Relaxed structures from a DFT study of Au on Si's site at the 90° Shockley partial in Si (Fd-3m)

They can include metastable forms and reference structures, such as a clean host or a free molecule. Learned potentials proposed many of the starting structures, and made any amorphous part.

The defect in the dipole's cell (AuSi575, charge +1, net moment 0.4 μB), relaxed in r2SCAN:
576
Lattice="18.8602 -18.9094 0.0129 21.0645 18.9094 -0.0214 0 0 15.3992" pbc="T T T"
Si 19.632 -16.149 0.017
Si 21.823 -15.347 0.018
Si 15.053 -13.016 0.011
Si 21.734 -12.987 0.012
Si 17.276 -12.213 0.013
Si 23.92 -12.156 0.01
Si 10.546 -9.872 0.014
Si 17.255 -9.845 0.01
Si 23.902 -9.811 0.006
Si 19.482 -9.056 0.008
Si 19.522 -6.693 0.008
Si 26.143 -6.68 -0.001
Si 8.262 -5.885 0.008
Si 15.069 -5.901 0.003
Si 21.751 -5.9 0.004
Si 28.358 -5.907 0.022
Si 34.835 -3.673 0.014
Si 28.434 -3.553 0.035
Si 15.17 -3.534 0.002
Si 21.866 -3.54 0.003
Si 3.683 -2.756 0.02
Si 17.444 -2.76 0.001
Si 17.741 -0.409 0.01
Si 1.081 0.397 0.031
Si 20.257 2.745 0.002
Si 33.973 2.66 0.003
Si 7.335 2.792 0
Si 13.74 2.893 0.014
Si 29.291 3.443 0.045
Si 22.504 3.542 0.001
Si 36.188 3.524 0
Si 15.949 3.603 0.004
Si 29.346 5.843 0.021
Si 16.012 5.939 0.008
Si 22.614 5.902 0.001
Si 31.597 6.632 0
Si 18.224 6.704 0.001
Si 24.857 6.679 0.002
Si 18.25 9.05 0.005
Si 24.891 9.047 0.001
Si 11.641 9.067 -0.012
Si 13.847 9.829 0.022
Si 20.457 9.845 -0.002
Si 27.126 9.83 0.011
Si 20.426 12.202 -0.002
Si 27.104 12.207 -0.001
Si 16.034 12.911 0
Si 22.634 12.994 -0.005
Si 22.539 15.354 -0.006
Si 18.119 16.127 -0.005
Si 3.346 -0.397 0.081
Si 7.628 0.428 0.072
Si 13.826 12.164 0.055
Si 30.641 -2.779 0.177
Si 13.347 0.611 0.261
Si 31.277 -0.54 0.788
Si 11.133 0.616 1.254
Si 11.722 -3.427 1.804
Si 33.428 -0.634 1.761
Si 10.573 2.867 1.758
Si 16.307 -16.152 1.937
Si 18.512 -15.349 1.941
Si 18.413 -12.991 1.935
Si 25.02 -12.956 1.921
Si 13.888 -12.264 1.935
Si 20.622 -12.199 1.934
Si 13.889 -9.869 1.927
Si 20.594 -9.841 1.93
Si 27.187 -9.814 1.905
Si 16.129 -9.067 1.936
Si 29.405 -9.089 1.924
Si 9.429 -9.045 1.94
Si 22.804 -9.04 1.931
Si 29.408 -6.767 1.932
Si 16.167 -6.69 1.938
Si 22.839 -6.688 1.929
Si 9.437 -6.639 1.928
Si 18.415 -5.91 1.934
Si 25.055 -5.903 1.922
Si 11.688 -5.827 1.867
Si 25.153 -3.55 1.923
Si 4.836 -3.532 1.948
Si 18.524 -3.545 1.936
Si 20.777 -2.753 1.924
Si 14.058 -2.704 1.906
Si 21.054 -0.401 1.907
Si 27.641 -0.421 1.875
Si 23.327 0.389 1.854
Si 37.705 0.398 1.916
Si 23.612 2.741 1.917
Si 4.07 2.762 1.933
Si 16.962 2.753 1.933
Si 32.717 3.365 1.925
Si 19.188 3.541 1.929
Si 25.898 3.494 1.917
Si 6.223 3.609 1.904
Si 12.707 3.729 1.919
Si 32.714 5.785 1.919
Si 19.295 5.897 1.927
Si 25.98 5.871 1.918
Si 12.73 6.037 1.928
Si 14.946 6.738 1.932
Si 21.518 6.695 1.924
Si 8.339 6.771 1.86
Si 28.263 9.036 1.935
Si 14.952 9.066 1.943
Si 21.556 9.056 1.926
Si 17.157 9.832 1.933
Si 23.779 9.847 1.923
Si 17.128 12.172 1.938
Si 23.758 12.213 1.923
Si 19.316 12.983 1.925
Si 25.981 13.01 1.925
Si 19.219 15.336 1.922
Si 21.404 16.143 1.918
Si 21.079 18.502 1.925
Si 31.601 -6 2.019
Si 33.784 -2.93 1.958
Si 27.371 -2.777 1.952
Si 7.061 -2.706 1.955
Si 14.527 -0.375 2.006
Si 4.477 0.415 2.001
Si 16.745 0.397 1.956
Si 30.368 2.644 2.018
Si 28.239 6.638 1.96
Si 31.592 -3.672 2.097
Si 6.789 -0.34 2.107
Si 29.828 0.34 2.365
Si 11.233 -0.342 3.461
Si 34.314 0.342 3.731
Si 9.464 3.684 3.694
Si 26.088 -9.066 3.837
Si 12.775 -9.035 3.844
Si 26.097 -6.737 3.848
Si 12.794 -6.635 3.823
Si 21.855 -3.548 3.847
Si 24.082 -2.756 3.842
Si 10.661 -2.65 3.752
Si 24.303 -0.401 3.816
Si 36.603 -0.418 3.812
Si 26.523 0.369 3.763
Si 33.984 2.702 3.829
Si 13.68 2.782 3.825
Si 22.513 3.54 3.84
Si 36.206 3.531 3.836
Si 22.624 5.904 3.844
Si 9.445 6.01 3.763
Si 31.604 6.63 3.85
Si 24.868 6.688 3.838
Si 11.639 6.774 3.85
Si 24.908 9.064 3.842
Si 20.418 12.192 3.85
Si 27.147 12.258 3.844
Si 22.624 12.986 3.846
Si 22.524 15.344 3.843
Si 18.124 16.141 3.849
Si 19.636 -16.146 3.868
Si 21.826 -15.343 3.869
Si 15.059 -13.012 3.856
Si 21.727 -12.991 3.86
Si 17.283 -12.215 3.859
Si 23.921 -12.193 3.855
Si 10.547 -9.874 3.86
Si 17.26 -9.849 3.857
Si 23.888 -9.848 3.853
Si 19.485 -9.061 3.855
Si 19.523 -6.7 3.854
Si 28.312 -6.032 3.852
Si 15.055 -5.873 3.861
Si 21.747 -5.904 3.852
Si 8.325 -5.804 3.862
Si 28.339 -3.724 3.861
Si 34.841 -3.636 3.902
Si 15.13 -3.496 3.867
Si 8.313 -3.388 3.853
Si 3.66 -2.764 3.864
Si 17.424 -2.746 3.862
Si 3.331 -0.404 3.871
Si 17.722 -0.396 3.917
Si 1.098 0.405 3.85
Si 13.43 0.424 3.9
Si 19.992 0.392 3.863
Si 20.266 2.745 3.851
Si 26.982 2.701 3.87
Si 7.29 2.894 3.856
Si 15.897 3.551 3.853
Si 29.35 5.827 3.909
Si 15.989 5.903 3.856
Si 18.206 6.679 3.851
Si 18.241 9.028 3.853
Si 11.637 9.094 3.857
Si 13.857 9.817 3.876
Si 20.446 9.834 3.851
Si 27.146 9.867 3.851
Si 13.846 12.14 3.908
Si 16.033 12.936 3.874
Si 30.473 -2.859 4.028
Si 29.316 3.429 3.965
Si 7.699 0.603 4.123
Si 29.895 -0.614 4.557
Si 9.904 0.606 5.122
Si 27.681 -0.611 5.528
Si 10.441 2.851 5.626
Si 11.713 -3.436 5.737
Si 33.43 -0.435 5.731
Si 37.716 0.398 5.728
Si 8.352 6.75 5.713
Si 16.293 -16.155 5.79
Si 18.502 -15.357 5.794
Si 18.406 -12.997 5.789
Si 25.017 -12.943 5.795
Si 13.936 -12.209 5.782
Si 20.616 -12.209 5.787
Si 20.584 -9.851 5.784
Si 13.913 -9.833 5.769
Si 27.192 -9.826 5.758
Si 16.148 -9.05 5.78
Si 22.792 -9.06 5.778
Si 29.399 -9.063 5.792
Si 9.429 -9.048 5.786
Si 16.181 -6.682 5.776
Si 22.817 -6.712 5.779
Si 29.4 -6.74 5.799
Si 9.436 -6.647 5.783
Si 31.607 -6.002 5.841
Si 18.426 -5.908 5.778
Si 25.028 -5.942 5.773
Si 11.683 -5.834 5.761
Si 25.091 -3.606 5.775
Si 4.82 -3.546 5.78
Si 18.535 -3.548 5.777
Si 27.299 -2.895 5.765
Si 20.785 -2.753 5.775
Si 33.713 -2.801 5.788
Si 7.031 -2.707 5.771
Si 14.021 -2.698 5.816
Si 21.06 -0.402 5.781
Si 4.313 0.408 5.826
Si 16.59 0.403 5.843
Si 23.293 0.405 5.757
Si 16.949 2.747 5.782
Si 4.071 2.773 5.783
Si 23.592 2.755 5.772
Si 19.183 3.531 5.773
Si 25.863 3.533 5.767
Si 32.855 3.507 5.784
Si 6.23 3.63 5.8
Si 12.654 3.583 5.753
Si 12.699 5.929 5.761
Si 19.294 5.89 5.775
Si 25.966 5.899 5.77
Si 32.78 5.88 5.772
Si 14.913 6.692 5.782
Si 21.518 6.686 5.769
Si 28.219 6.677 5.796
Si 14.937 9.031 5.797
Si 21.556 9.048 5.772
Si 28.255 9.059 5.78
Si 17.149 9.803 5.779
Si 23.779 9.836 5.769
Si 17.131 12.143 5.781
Si 23.753 12.202 5.768
Si 19.313 12.982 5.775
Si 25.973 12.999 5.768
Si 19.227 15.341 5.773
Si 21.414 16.146 5.772
Si 21.113 18.51 5.757
Si 31.584 -3.68 5.895
Si 6.523 -0.373 5.884
Si 14.267 -0.336 5.945
Si 30.629 2.685 5.873
Si 31.246 0.378 6.162
Si 9.812 -0.374 7.308
Si 26.737 0.344 7.517
Si 10.412 -2.682 7.595
Si 24.432 -0.404 7.628
Si 34.512 0.366 7.629
Si 9.461 3.677 7.586
Si 9.437 6 7.64
Si 19.631 -16.149 7.722
Si 21.823 -15.349 7.721
Si 15.063 -12.999 7.714
Si 21.731 -12.989 7.714
Si 17.285 -12.205 7.716
Si 23.918 -12.16 7.711
Si 10.548 -9.865 7.713
Si 17.258 -9.838 7.711
Si 23.896 -9.817 7.707
Si 12.784 -9.054 7.696
Si 19.484 -9.054 7.71
Si 26.105 -9.035 7.683
Si 12.816 -6.669 7.673
Si 19.52 -6.691 7.71
Si 26.13 -6.695 7.698
Si 8.263 -5.883 7.707
Si 15.072 -5.898 7.704
Si 21.748 -5.901 7.706
Si 28.344 -5.928 7.719
Si 28.39 -3.583 7.724
Si 34.819 -3.641 7.684
Si 8.188 -3.509 7.697
Si 15.172 -3.532 7.703
Si 21.857 -3.541 7.706
Si 3.685 -2.755 7.723
Si 17.446 -2.759 7.703
Si 24.09 -2.75 7.696
Si 17.742 -0.409 7.712
Si 36.723 -0.414 7.674
Si 1.081 0.397 7.744
Si 19.982 0.393 7.694
Si 20.254 2.744 7.701
Si 27.01 2.704 7.653
Si 34.005 2.702 7.716
Si 7.335 2.792 7.7
Si 13.74 2.893 7.714
Si 22.499 3.542 7.696
Si 29.318 3.453 7.716
Si 36.216 3.544 7.708
Si 15.949 3.602 7.705
Si 29.351 5.846 7.703
Si 16.013 5.938 7.708
Si 22.613 5.902 7.698
Si 31.604 6.643 7.695
Si 11.642 6.743 7.682
Si 18.226 6.7 7.701
Si 24.854 6.683 7.697
Si 18.252 9.044 7.704
Si 11.641 9.066 7.69
Si 24.891 9.05 7.698
Si 13.85 9.822 7.722
Si 20.458 9.845 7.698
Si 27.123 9.84 7.704
Si 20.427 12.202 7.699
Si 27.104 12.213 7.697
Si 16.028 12.933 7.69
Si 22.635 12.995 7.696
Si 22.541 15.355 7.697
Si 18.113 16.132 7.692
Si 3.346 -0.396 7.789
Si 7.628 0.428 7.772
Si 13.832 12.154 7.753
Si 30.605 -2.857 7.852
Si 13.348 0.61 7.961
Si 31.148 -0.608 8.329
Si 11.134 0.615 8.953
Si 33.331 -0.618 9.385
Si 11.722 -3.426 9.505
Si 27.585 -0.416 9.543
Si 10.573 2.867 9.458
Si 18.511 -15.35 9.648
Si 18.412 -12.992 9.64
Si 25.02 -12.955 9.622
Si 13.887 -12.261 9.638
Si 20.621 -12.2 9.637
Si 13.889 -9.867 9.628
Si 20.594 -9.841 9.632
Si 27.186 -9.814 9.606
Si 16.129 -9.066 9.638
Si 29.404 -9.089 9.626
Si 9.43 -9.042 9.639
Si 22.803 -9.04 9.633
Si 29.404 -6.767 9.632
Si 16.168 -6.689 9.64
Si 22.838 -6.688 9.63
Si 9.437 -6.638 9.628
Si 18.415 -5.909 9.636
Si 25.054 -5.903 9.622
Si 11.689 -5.826 9.568
Si 25.15 -3.55 9.623
Si 4.837 -3.533 9.65
Si 18.524 -3.544 9.64
Si 33.76 -2.908 9.624
Si 20.777 -2.753 9.63
Si 27.366 -2.773 9.647
Si 14.059 -2.704 9.607
Si 21.054 -0.4 9.616
Si 23.326 0.391 9.567
Si 37.687 0.395 9.635
Si 23.608 2.743 9.609
Si 4.071 2.763 9.635
Si 16.963 2.753 9.634
Si 32.716 3.377 9.63
Si 19.189 3.54 9.63
Si 25.892 3.501 9.596
Si 6.224 3.61 9.605
Si 12.708 3.729 9.619
Si 32.712 5.795 9.618
Si 19.296 5.895 9.627
Si 25.978 5.877 9.61
Si 12.731 6.037 9.629
Si 14.947 6.737 9.633
Si 21.519 6.694 9.624
Si 28.234 6.653 9.635
Si 8.339 6.771 9.562
Si 28.26 9.045 9.625
Si 14.952 9.066 9.646
Si 21.557 9.055 9.625
Si 17.157 9.834 9.626
Si 23.78 9.846 9.622
Si 17.125 12.174 9.623
Si 23.759 12.212 9.623
Si 19.313 12.985 9.624
Si 25.982 13.01 9.625
Si 19.214 15.338 9.618
Si 21.4 16.143 9.62
Si 21.068 18.501 9.637
Si 16.306 -16.153 9.65
Si 31.601 -6.017 9.714
Si 7.062 -2.706 9.656
Si 14.529 -0.375 9.708
Si 4.481 0.415 9.704
Si 16.748 0.397 9.659
Si 30.355 2.679 9.697
Si 31.589 -3.694 9.779
Si 6.792 -0.34 9.807
Si 29.769 0.375 9.902
Si 11.233 -0.342 11.161
Si 34.187 0.293 11.438
Si 9.466 3.684 11.394
Si 26.098 -9.05 11.537
Si 12.772 -9.038 11.545
Si 26.114 -6.715 11.547
Si 12.793 -6.636 11.523
Si 24.093 -2.753 11.547
Si 10.661 -2.65 11.452
Si 24.325 -0.399 11.526
Si 36.537 -0.429 11.511
Si 26.554 0.377 11.475
Si 33.943 2.669 11.542
Si 13.681 2.782 11.526
Si 22.516 3.539 11.539
Si 36.176 3.509 11.542
Si 22.625 5.904 11.544
Si 9.446 6.01 11.464
Si 31.595 6.627 11.55
Si 18.207 6.681 11.55
Si 24.87 6.687 11.537
Si 18.24 9.031 11.549
Si 24.909 9.063 11.542
Si 20.447 9.834 11.55
Si 27.148 9.863 11.55
Si 20.417 12.191 11.548
Si 27.148 12.255 11.545
Si 22.624 12.984 11.546
Si 22.521 15.342 11.542
Si 18.113 16.139 11.545
Si 19.639 -16.145 11.571
Si 21.828 -15.34 11.57
Si 15.045 -13.03 11.559
Si 21.731 -12.986 11.561
Si 17.271 -12.224 11.562
Si 23.925 -12.186 11.556
Si 10.545 -9.875 11.561
Si 17.255 -9.857 11.558
Si 23.896 -9.838 11.554
Si 19.482 -9.064 11.557
Si 19.524 -6.701 11.556
Si 28.331 -5.998 11.552
Si 15.054 -5.875 11.562
Si 21.75 -5.903 11.554
Si 8.325 -5.806 11.562
Si 28.382 -3.674 11.557
Si 34.834 -3.646 11.564
Si 15.13 -3.497 11.568
Si 21.863 -3.546 11.552
Si 8.314 -3.39 11.553
Si 3.659 -2.765 11.565
Si 17.423 -2.746 11.565
Si 3.333 -0.405 11.571
Si 17.724 -0.396 11.621
Si 1.101 0.405 11.551
Si 13.43 0.424 11.6
Si 19.996 0.392 11.571
Si 20.269 2.745 11.551
Si 26.96 2.72 11.552
Si 7.291 2.894 11.556
Si 29.266 3.47 11.631
Si 15.898 3.551 11.554
Si 15.99 5.904 11.557
Si 29.333 5.856 11.584
Si 11.639 6.774 11.55
Si 11.636 9.095 11.557
Si 13.854 9.819 11.578
Si 13.839 12.143 11.613
Si 16.028 12.929 11.556
Si 30.53 -2.806 11.702
Si 7.702 0.604 11.823
Si 30.032 -0.491 12.072
Si 9.906 0.606 12.822
Si 27.805 -0.567 13.21
Si 10.442 2.852 13.326
Si 11.712 -3.437 13.437
Si 37.694 0.389 13.411
Si 8.353 6.753 13.412
Si 21.1 18.508 13.445
Si 16.284 -16.163 13.488
Si 18.495 -15.36 13.492
Si 18.404 -12.999 13.488
Si 25.019 -12.941 13.494
Si 13.908 -12.24 13.482
Si 20.616 -12.206 13.487
Si 13.899 -9.854 13.469
Si 20.589 -9.847 13.484
Si 27.193 -9.822 13.458
Si 9.427 -9.052 13.487
Si 16.137 -9.063 13.48
Si 22.799 -9.05 13.477
Si 29.398 -9.058 13.49
Si 16.176 -6.691 13.476
Si 22.832 -6.7 13.479
Si 29.4 -6.733 13.5
Si 9.435 -6.649 13.484
Si 31.598 -5.981 13.544
Si 18.422 -5.912 13.478
Si 25.047 -5.92 13.473
Si 11.682 -5.836 13.461
Si 18.535 -3.551 13.477
Si 25.134 -3.578 13.474
Si 4.82 -3.549 13.48
Si 33.751 -2.883 13.495
Si 20.787 -2.754 13.476
Si 27.354 -2.849 13.469
Si 7.031 -2.708 13.47
Si 14.019 -2.699 13.516
Si 33.379 -0.578 13.464
Si 21.072 -0.403 13.486
Si 4.317 0.409 13.523
Si 16.588 0.404 13.543
Si 23.313 0.401 13.467
Si 16.951 2.747 13.482
Si 30.471 2.679 13.531
Si 4.074 2.774 13.482
Si 23.593 2.753 13.474
Si 32.769 3.431 13.485
Si 19.185 3.534 13.473
Si 25.861 3.531 13.471
Si 6.233 3.632 13.499
Si 12.655 3.584 13.452
Si 32.743 5.834 13.474
Si 12.699 5.929 13.461
Si 19.294 5.893 13.475
Si 25.964 5.897 13.473
Si 14.912 6.694 13.482
Si 21.52 6.686 13.47
Si 28.219 6.668 13.501
Si 14.935 9.035 13.498
Si 21.556 9.047 13.472
Si 28.254 9.054 13.482
Si 17.147 9.806 13.475
Si 23.781 9.834 13.469
Si 17.128 12.146 13.474
Si 23.753 12.2 13.468
Si 19.311 12.98 13.472
Si 25.974 12.995 13.468
Si 19.22 15.337 13.469
Si 21.407 16.145 13.468
Si 31.58 -3.652 13.604
Si 6.526 -0.373 13.583
Si 14.265 -0.337 13.645
Au 31.171 0.387 13.957
Si 9.812 -0.374 15.008
Si 26.806 0.34 15.225
Si 10.411 -2.683 15.294
Si 24.476 -0.404 15.331
Si 34.489 0.322 15.318
Si 9.461 3.677 15.285
Si 9.437 6.001 15.339
Si 12.78 -9.06 15.395
Si 26.111 -9.025 15.383
Si 12.814 -6.673 15.372
Si 8.187 -3.51 15.397
Si 24.104 -2.746 15.393
Si 36.72 -0.421 15.361
Si 19.98 0.394 15.389
Si 27 2.705 15.367
Si 11.642 6.743 15.38
